Relaxed point defects in Sr4SnO6 (R-3c)

Each is one defect in a periodic cell, named by the atoms that it adds and removes. Nearby atoms may have rearranged, and its site needn't be the most stable one. Unless it was free, the lattice is the bulk crystal's, which may come from another functional.

One O vacancy (O47Sn8Sr32), relaxed in r2SCAN:
87
Lattice="0 0 -12.044 -9.8949 5.7128 -16.0587 0 11.4256 16.0587" pbc="T T T"
O -8.132 5.461 -23.382
O -8.757 7.113 -20.782
Sr -8.106 8.802 -19.056
O -5.939 4.208 -18.843
O -9.279 7.313 -17.274
Sr -4.9 2.849 -17.069
Sr -6.723 5.932 -17.075
Sr -9.885 11.442 -17.062
O -5.584 4.442 -15.295
O -3.24 2.663 -15.241
O -8.204 11.156 -15.248
Sr -8.52 8.553 -15.043
O -8.193 5.943 -14.868
Sn -4.954 2.87 -14.055
O -6.648 8.354 -13.251
Sr -6.333 5.721 -13.06
O -3.929 4.226 -12.816
O -9.34 9.777 -12.809
O -8.835 12.743 -12.82
Sr -3.181 5.97 -11.066
Sr -8.112 14.492 -11.063
Sr -8.009 8.375 -10.996
O -1.043 1.344 -10.789
O -5.589 7.01 -10.821
O -5.991 9.932 -10.82
O -4.279 4.422 -9.264
O -8.844 10.096 -9.252
O -9.278 13.018 -9.267
Sr -1.873 3.154 -9.167
Sr -6.78 5.493 -9.058
Sr -9.86 17.056 -9.064
Sr -4.934 8.574 -9.027
Sr -6.736 11.673 -9.029
Sn -9.89 11.447 -8.026
O -5.96 7.205 -7.24
O -3.247 8.346 -7.239
O -5.604 10.155 -7.249
Sr -3.583 5.719 -7.031
Sr -8.561 14.35 -7.027
O -3.179 3.022 -6.849
O -8.196 11.69 -6.812
Sn -0.065 0.183 -6.108
Sn -4.953 8.57 -6.024
O -1.711 5.46 -5.214
O -6.669 14.07 -5.205
Sr -6.342 11.423 -5.029
Sr -1.406 2.891 -4.892
O -9.286 15.665 -4.896
O -4.296 6.99 -4.798
O -6.656 8.791 -4.807
O -3.944 9.931 -4.803
Sr -0.008 0.016 -3.055
Sr -3.171 5.509 -2.997
Sr -4.972 8.557 -3.017
Sr -3.225 11.597 -2.999
Sr -8.115 14.077 -3.016
O -0.634 4.14 -2.783
O -1.051 7.064 -2.787
O -5.595 12.699 -2.796
O -8.844 15.789 -1.254
O -3.895 7.233 -1.225
O -4.32 10.159 -1.236
Sr -1.79 2.634 -0.999
Sr -1.756 8.862 -1.038
Sr -6.717 11.21 -1.007
Sn -0.001 0.003 -0.022
Sn -4.931 8.583 -0.006
O -1.077 4.385 0.77
O -0.603 7.321 0.785
O -5.969 12.933 0.763
Sr -3.568 11.434 1.024
O -3.245 8.815 1.213
Sn -0.003 5.712 2.009
O -1.705 11.201 2.806
Sr -1.387 8.582 2.999
O -1.711 5.962 3.202
O -4.308 12.718 3.237
O -6.666 14.499 3.185
Sr -0.04 5.694 5.022
Sr -3.177 11.208 5.02
Sr -5.021 14.296 5.008
O -0.624 9.829 5.205
O -3.93 12.926 6.777
Sr -1.801 8.334 7.02
Sn -4.94 14.274 8.022
O -1.114 10.038 8.74
O -1.771 11.694 11.333
